Relaxed structures from a DFT study of interstitial H at the metastable form of the coincidence interface of NiAl(110) with N-terminated wurtzite AlN(000-1)

They can include metastable forms and reference structures, such as a clean host or a free molecule. Learned potentials proposed many of the starting structures, and made any amorphous part.

A slab (Al98N44Ni54, net moment 6.8 μB), relaxed in r2SCAN with the first 38 atoms held:
196
Lattice="0 8.0993 0 -11.4542 0 0 0 0 35.63" pbc="T T F"
N -9.821 0.411 13.834
N -4.625 1.876 13.835
N -7.736 2.589 13.781
N -10.871 3.323 13.76
N -2.55 4.084 13.802
N -5.661 4.83 13.828
N -8.753 5.549 13.825
N -0.423 6.28 13.809
N -3.589 7.029 13.772
N -6.723 7.764 13.758
N -1.492 1.144 13.863
Al -2.197 5.852 14.303
Al -3.248 0.661 14.429
Al -6.376 1.395 14.372
Al -9.485 2.189 14.405
Al -10.5 5.042 14.375
Al -5.342 6.616 14.374
Al -1.157 2.929 14.454
Al -4.289 3.638 14.496
Al -7.391 4.315 14.469
Al -8.442 7.317 14.474
Al -0.1 8.026 14.504
Ni -9.312 3.598 16.742
Ni -6.408 7.71 16.663
Ni -3.569 7.716 16.778
Al -7.868 1.613 16.922
Al -4.984 1.639 16.898
Al -2.144 1.629 16.937
Ni -6.478 3.649 16.888
Ni -0.73 3.635 16.87
Ni -3.63 3.664 16.94
Ni -9.245 7.667 16.92
Al -10.753 1.602 16.951
Al -10.72 5.675 17.004
Al -7.865 5.667 16.959
Al -5.024 5.658 16.972
Al -2.141 5.668 17.018
Ni -0.677 7.699 16.954
N -9.493 2.201 6.55
N -4.28 3.668 6.504
N -10.535 5.138 6.546
N -5.321 6.612 6.521
N -0.12 8.075 6.536
N -3.24 0.727 6.627
N -6.37 1.453 6.626
N -1.16 2.928 6.629
N -7.403 4.407 6.621
N -2.199 5.882 6.64
N -8.449 7.357 6.621
Al -9.871 0.47 6.92
Al -10.819 3.394 6.929
Al -5.596 4.863 6.895
Al -0.398 6.331 6.933
Al -1.447 1.121 6.96
Al -4.608 1.969 6.954
Al -7.794 2.622 6.968
Al -2.595 4.094 6.959
Al -8.837 5.571 6.96
Al -3.638 7.043 6.966
Al -6.651 7.741 6.953
N -9.818 0.39 8.891
N -1.506 1.154 8.898
N -4.616 1.861 8.897
N -7.725 2.619 8.905
N -10.878 3.342 8.906
N -2.526 4.093 8.905
N -5.669 4.817 8.884
N -8.765 5.558 8.899
N -0.461 6.296 8.91
N -3.557 7.036 8.915
N -6.717 7.781 8.9
Al -3.237 0.698 9.443
Al -6.359 1.431 9.431
Al -9.49 2.156 9.385
Al -1.16 2.906 9.436
Al -4.291 3.641 9.389
Al -7.392 4.379 9.434
Al -10.531 5.109 9.39
Al -2.187 5.848 9.441
Al -5.328 6.576 9.375
Al -8.456 7.322 9.431
Al -0.116 8.058 9.4
N -6.361 1.449 11.348
N -9.488 2.178 11.326
N -4.292 3.658 11.333
N -10.52 5.131 11.339
N -5.332 6.601 11.321
N -8.461 7.338 11.348
N -0.125 8.087 11.348
N -3.241 0.725 11.365
N -1.172 2.918 11.353
N -7.406 4.393 11.354
N -2.198 5.866 11.37
Al -10.869 3.363 11.846
Al -6.712 7.784 11.847
Al -9.832 0.429 11.895
Al -1.493 1.166 11.92
Al -4.622 1.909 11.895
Al -7.748 2.63 11.861
Al -2.551 4.099 11.882
Al -5.661 4.844 11.887
Al -8.776 5.579 11.893
Al -0.437 6.321 11.872
Al -3.59 7.058 11.851
Al -10.716 3.633 18.892
Al -7.886 3.632 18.89
Al -5.026 3.645 18.93
Al -2.144 3.646 18.926
Al -10.715 7.691 18.94
Al -7.833 7.693 18.891
Al -5.023 7.705 18.854
Al -2.169 7.701 18.913
Ni -9.284 1.591 18.953
Ni -6.434 1.635 18.952
Ni -3.597 1.638 18.979
Ni -0.718 1.615 18.978
Ni -9.268 5.666 18.99
Ni -6.448 5.654 18.996
Ni -3.607 5.677 18.971
Ni -0.698 5.671 18.974
Ni -9.292 3.641 20.931
Ni -0.702 3.642 20.936
Ni -6.436 7.693 20.931
Ni -3.597 7.7 20.934
Al -10.721 1.618 20.967
Al -7.865 1.616 20.971
Al -5.019 1.618 20.974
Al -2.151 1.619 20.973
Ni -6.448 3.644 20.965
Ni -3.587 3.645 20.968
Al -10.725 5.667 20.976
Al -7.866 5.668 20.99
Al -5.012 5.673 20.982
Al -2.149 5.673 20.971
Ni -9.28 7.692 20.966
Ni -0.712 7.696 20.962
Ni -9.293 1.613 22.992
Ni -6.444 1.629 22.995
Ni -3.594 1.62 22.988
Ni -0.699 1.611 22.976
Al -10.719 3.643 22.983
Al -7.883 3.641 22.993
Al -5.021 3.642 22.996
Al -2.133 3.643 22.971
Ni -9.298 5.677 22.996
Ni -6.439 5.655 22.992
Ni -3.581 5.664 22.993
Ni -0.709 5.676 22.986
Al -10.718 7.694 22.99
Al -7.855 7.695 23.007
Al -5.027 7.693 22.998
Al -2.156 7.693 22.983
Al -10.713 1.618 25.002
Al -7.867 1.616 25.017
Al -5.036 1.618 25.027
Al -2.147 1.615 24.963
Ni -6.477 3.646 25.045
Ni -3.572 3.64 24.988
Ni -0.693 3.638 25.008
Al -10.738 5.667 24.996
Al -7.862 5.671 24.998
Al -5.014 5.674 25.009
Al -2.138 5.674 24.996
Ni -3.606 7.699 25.029
Ni -0.684 7.698 25.011
Ni -9.283 3.645 25.069
Ni -9.279 7.689 25.066
Ni -6.463 7.697 25.102
Ni -0.729 1.62 26.941
Ni -9.316 5.677 26.931
Ni -9.295 1.601 26.992
Ni -3.548 1.602 26.975
Al -4.974 3.642 26.975
Al -2.149 3.654 26.991
Ni -6.432 5.66 26.988
Ni -3.571 5.698 27.006
Ni -0.695 5.673 27.018
Al -2.128 7.691 26.981
Ni -6.495 1.642 27.055
Al -10.703 3.637 27.088
Al -10.686 7.696 27.103
Al -5.066 7.712 27.122
Al -7.915 3.633 27.212
Al -7.881 7.673 27.229
Ni -6.204 3.697 28.898
Ni -3.537 3.668 28.924
Ni -0.794 3.662 28.905
Ni -7.956 5.492 28.852
Ni -3.499 7.704 28.908
Ni -0.782 7.687 28.912
Al -10.839 1.625 28.962
Al -4.944 1.631 29.035
Al -10.634 5.66 29.016
Al -5.018 5.73 29.071
Al -2.14 5.678 29.148
Al -2.145 1.631 29.152
